Relaxed surfaces of TlTe2 (I4/mcm)

Miller indices refer to the conventional cell with roughly a = 7.0 Å, c = 8.7 Å. A slab's termination, or an adsorbate's site, needn't be the most stable one. Unless it was free, the lattice is the bulk crystal's, which may come from another functional.

A (001) slab (16 Te and 8 Tl atoms), relaxed in r2SCAN:
24
Lattice="6.944 0 0 0 13.888 0 0 0 23.173" pbc="T T F"
Tl 0 0 7.443
Tl 0 6.944 7.443
Te 2.566 1.013 9.365
Te 5.931 2.567 9.367
Te 1.013 4.377 9.367
Te 4.378 5.931 9.365
Te 2.566 7.957 9.365
Te 5.931 9.511 9.367
Te 1.013 11.321 9.367
Te 4.378 12.875 9.365
Tl 0 0 11.454
Tl 0 6.944 11.454
Tl 3.472 3.472 11.719
Tl 3.472 10.416 11.719
Te 4.485 0.905 13.806
Te 0.906 2.459 13.808
Te 6.038 4.485 13.808
Te 2.459 6.039 13.806
Te 4.485 7.849 13.806
Te 0.906 9.403 13.808
Te 6.038 11.429 13.808
Te 2.459 12.983 13.806
Tl 3.472 3.472 15.73
Tl 3.472 10.416 15.73
